Relaxed point defects in Cd3ZnTe4 (I-42m)

Each is one defect in a periodic cell, named by the atoms that it adds and removes. Nearby atoms may have rearranged, and its site needn't be the most stable one. Unless it was free, the lattice is the bulk crystal's, which may come from another functional.

One interstitial Co atom (Cd18CoTe24Zn6, charge -3, atomic moments summing to 1.9 μB), loosely relaxed in r2SCAN:
49
Lattice="3.2254 -9.6761 -6.4288 3.2254 9.6761 -6.4288 9.6761 -3.2254 6.4288" pbc="T T T"
Cd 6.467 -3.159 -9.699
Cd 6.583 3.129 -9.5
Te 7.986 -4.806 -7.95
Te 8.038 1.328 -7.952
Te 4.826 4.857 -8.014
Te 4.924 -1.547 -7.918
Te 11.288 -1.286 -7.726
Zn 6.304 -6.279 -6.523
Cd 9.65 3.134 -6.52
Zn 6.345 6.404 -6.507
Zn 6.42 0.118 -6.353
Cd 9.726 -3.132 -6.308
Zn 12.887 -0.088 -6.059
Te 7.947 4.884 -4.963
Te 11.313 -4.991 -4.859
Te 4.953 8.007 -4.92
Te 4.794 -4.805 -4.828
Te 7.862 -1.562 -4.789
Te 14.552 -1.625 -4.756
Te 4.8 1.564 -4.807
Te 11.315 1.585 -4.728
Te 6.978 -7.647 -4.502
Cd 9.609 -7.028 -3.653
Co 9.881 -9.803 -3.209
Cd 12.915 -3.325 -3.236
Cd 9.607 -0.042 -3.182
Cd 6.393 3.298 -3.222
Cd 3.199 -0.05 -3.091
Cd 12.791 3.339 -3.09
Cd 6.417 -3.271 -3.012
Te 8.245 -5.007 -1.698
Te 1.594 1.812 -1.654
Te 11.085 5.056 -1.668
Te 11.24 -1.747 -1.591
Te 8.185 1.808 -1.586
Te 4.778 -1.622 -1.373
Te 11.047 -8.242 -1.311
Zn 9.821 -3.536 -0.183
Cd 0.062 0.012 -0.052
Zn 9.732 3.429 -0.116
Cd 12.877 -6.447 0.009
Cd 12.804 0.023 0.034
Cd 7.242 0.705 0.835
Te 8.394 -1.992 1.286
Te 11.114 1.772 1.531
Te 11.243 -4.835 1.593
Cd 4.594 -0.649 1.629
Cd 6.134 -2.785 2.917
Cd 9.43 -0.012 3.104

One interstitial Co atom (Cd18CoTe24Zn6, charge -2, atomic moments summing to 1.1 μB), relaxed in r2SCAN:
49
Lattice="3.2254 -9.6761 -6.4288 3.2254 9.6761 -6.4288 9.6761 -3.2254 6.4288" pbc="T T T"
Cd 6.416 -3.257 -9.649
Cd 9.565 -0.054 -9.586
Cd 6.45 3.205 -9.611
Te 7.939 -4.949 -7.952
Te 4.928 -1.603 -7.894
Te 11.323 -1.566 -7.944
Te 7.928 1.495 -7.872
Te 4.926 4.895 -7.932
Cd 3.384 -9.492 -6.46
Zn 6.204 -6.451 -6.527
Cd 9.596 -3.259 -6.4
Cd 3.236 -3.275 -6.301
Zn 12.833 -0.107 -6.258
Zn 6.407 -0.029 -6.324
Te 11.468 -4.79 -4.964
Te 7.597 -7.974 -4.932
Te 7.918 4.845 -4.94
Te 4.87 7.961 -4.914
Te 4.936 -4.9 -4.781
Te 7.929 -1.603 -4.819
Te 14.444 -1.62 -4.79
Te 4.839 1.484 -4.825
Te 11.276 1.467 -4.815
Cd 9.973 -7.021 -3.588
Cd 9.556 6.423 -3.277
Cd 6.403 3.18 -3.195
Cd 12.907 -3.278 -3.094
Cd 9.601 -0.079 -3.135
Cd 6.436 -3.249 -2.978
Cd 3.176 0.007 -2.993
Te 8.292 -5.027 -1.763
Te 1.47 1.923 -1.794
Te 11.461 4.973 -1.736
Te 8.271 1.824 -1.593
Te 11.165 -1.765 -1.484
Te 4.881 -1.536 -1.356
Te 11.122 -8.203 -1.206
Zn 10.066 3.555 -0.228
Cd 6.524 -6.43 -0.063
Zn 9.643 -3.519 -0.092
Zn 3.28 -3.152 -0.046
Cd 12.871 -0.054 0.01
Cd 6.819 0.442 0.612
Co 8.633 2.283 1.068
Te 8.112 -2.026 1.4
Te 11.246 1.701 1.47
Te 11.278 -4.757 1.592
Cd 8.989 0.338 2.806
Cd 9.75 -6.544 3.136

One interstitial Co atom (Cd18CoTe24Zn6, atomic moments summing to 1 μB), loosely relaxed in r2SCAN:
49
Lattice="3.2254 -9.6761 -6.4288 3.2254 9.6761 -6.4288 9.6761 -3.2254 6.4288" pbc="T T T"
Cd 6.368 -3.297 -9.611
Cd 9.605 -0.06 -9.579
Cd 6.382 3.182 -9.589
Te 7.952 -4.931 -7.923
Te 4.922 -1.562 -7.928
Te 11.308 -1.59 -7.903
Te 7.933 1.502 -7.92
Te 4.825 4.863 -7.924
Zn 6.441 -6.439 -6.36
Zn 12.853 -0.054 -6.379
Zn 6.41 -0.02 -6.367
Cd 9.613 3.199 -6.387
Zn 6.371 6.41 -6.421
Cd 3.325 -9.57 -6.309
Cd 9.663 -3.329 -6.338
Te 7.934 -1.593 -4.867
Te 4.852 1.536 -4.885
Te 11.299 1.483 -4.856
Te 7.907 4.89 -4.866
Te 7.91 -8.028 -4.817
Te 4.858 -4.959 -4.831
Te 11.323 -5.012 -4.776
Te 14.368 -1.593 -4.827
Te 4.86 7.922 -4.842
Cd 6.39 -3.25 -3.179
Cd 9.608 -0.079 -3.187
Cd 3.187 -0.016 -3.209
Cd 6.359 3.206 -3.189
Cd 9.591 -6.496 -3.117
Cd 12.849 -3.301 -3.134
Te 11.617 5.192 -1.977
Te 8.044 1.628 -1.565
Te 11.15 -8.199 -1.472
Te 8.056 -4.784 -1.485
Te 4.662 -1.742 -1.531
Te 11.157 -1.722 -1.515
Te 1.733 1.723 -1.511
Zn 10.116 3.766 -0.642
Cd 12.912 -6.508 -0.025
Zn 9.611 -3.247 0.006
Cd 6.319 0.002 -0.036
Cd 12.752 0.003 0.073
Co 8.874 2.509 0.643
Te 11.248 -4.762 1.458
Te 8.106 -1.616 1.47
Te 11.068 1.696 1.59
Cd 9.796 -6.55 3.068
Cd 6.322 -3.072 3.069
Cd 9.629 -0.044 3.285

One interstitial Co atom (Cd18CoTe24Zn6, charge +2, atomic moments summing to 2.7 μB), relaxed in r2SCAN:
49
Lattice="3.2254 -9.6761 -6.4288 3.2254 9.6761 -6.4288 9.6761 -3.2254 6.4288" pbc="T T T"
Cd 9.627 0.002 -9.66
Cd 6.54 -3.189 -9.556
Te 4.892 -1.553 -7.956
Te 11.356 -1.481 -7.984
Te 7.97 1.533 -7.978
Te 4.932 4.934 -7.975
Te 8.015 -4.954 -7.949
Cd 9.682 -3.182 -6.463
Zn 6.466 -0.004 -6.458
Cd 3.229 -9.635 -6.404
Zn 6.44 -6.45 -6.411
Cd 3.365 3.214 -6.427
Zn 6.447 6.444 -6.414
Te 7.957 -7.971 -4.866
Te 4.925 -4.913 -4.895
Te 11.329 -4.881 -4.88
Te 7.96 -1.551 -4.909
Te 14.446 -1.483 -4.886
Te 4.935 1.476 -4.867
Te 11.391 1.556 -4.901
Te 8.029 4.916 -4.909
Te 4.893 7.965 -4.905
Cd 13.023 -3.283 -3.316
Cd 9.679 -0.001 -3.349
Cd 6.4 3.282 -3.308
Cd 9.665 -6.457 -3.212
Cd 3.25 -6.427 -3.208
Cd 6.444 -3.231 -3.222
Cd 3.209 -0.015 -3.192
Cd 12.908 3.22 -3.211
Cd 9.583 6.418 -3.129
Te 8.126 -4.769 -1.557
Te 4.741 -1.725 -1.552
Te 11.254 4.808 -1.558
Te 11.189 -8.121 -1.528
Te 11.18 -1.669 -1.498
Te 1.713 1.684 -1.524
Te 8.199 1.655 -1.48
Zn 9.674 -9.667 0
Cd 6.458 -6.482 -0.035
Cd 12.89 -6.474 0.018
Zn 9.669 -3.349 0.007
Cd 6.298 0 -0.002
Co 9.693 -0.023 -0.013
Zn 9.683 3.383 -0.008
Te 8.185 -1.645 1.494
Te 11.165 1.665 1.485
Te 11.22 -4.774 1.558
Cd 9.679 0.012 3.343

One interstitial Co atom (Cd18CoTe24Zn6, charge +4, atomic moments summing to 1.3 μB), relaxed in r2SCAN:
49
Lattice="3.2254 -9.6761 -6.4288 3.2254 9.6761 -6.4288 9.6761 -3.2254 6.4288" pbc="T T T"
Cd 6.445 -3.243 -9.64
Cd 9.526 -0.018 -9.628
Cd 6.423 3.231 -9.632
Te 8.007 -4.953 -7.995
Te 4.896 -1.547 -7.998
Te 11.423 -1.483 -8.013
Te 7.954 1.554 -7.946
Te 4.91 4.909 -7.948
Zn 6.326 -6.342 -6.566
Zn 6.412 -0.014 -6.479
Cd 9.585 -3.3 -6.358
Cd 16.087 -3.254 -6.368
Cd 3.274 -3.161 -6.364
Cd 3.231 3.231 -6.405
Cd 9.658 3.206 -6.408
Zn 6.441 6.428 -6.436
Zn 12.883 -0.005 -6.324
Te 4.912 -4.934 -4.873
Te 11.398 -4.876 -4.896
Te 7.987 -1.497 -4.923
Te 14.428 -1.536 -4.852
Te 4.907 1.502 -4.908
Te 11.35 1.54 -4.862
Te 7.95 4.887 -4.894
Te 4.905 7.948 -4.89
Te 8.096 -8.081 -4.761
Co 9.671 -9.684 -3.293
Cd 6.463 -3.191 -3.262
Cd 9.689 -6.293 -3.188
Cd 12.871 -3.185 -3.176
Cd 3.233 -0.018 -3.243
Cd 9.663 -0.007 -3.22
Cd 6.447 3.155 -3.246
Cd 12.88 3.195 -3.179
Cd 9.647 6.27 -3.18
Te 11.146 -8.199 -1.572
Te 4.739 -1.726 -1.561
Te 8.078 -4.727 -1.507
Te 11.182 -1.657 -1.497
Te 1.704 1.605 -1.491
Te 8.152 1.689 -1.537
Te 11.215 4.718 -1.476
Zn 9.741 -3.305 -0.073
Cd 6.439 -0.027 -0.147
Zn 9.659 3.189 0.028
Te 11.166 -4.778 1.568
Te 11.207 1.684 1.559
Te 8.038 -1.632 1.664
Cd 9.803 -0.027 3.254
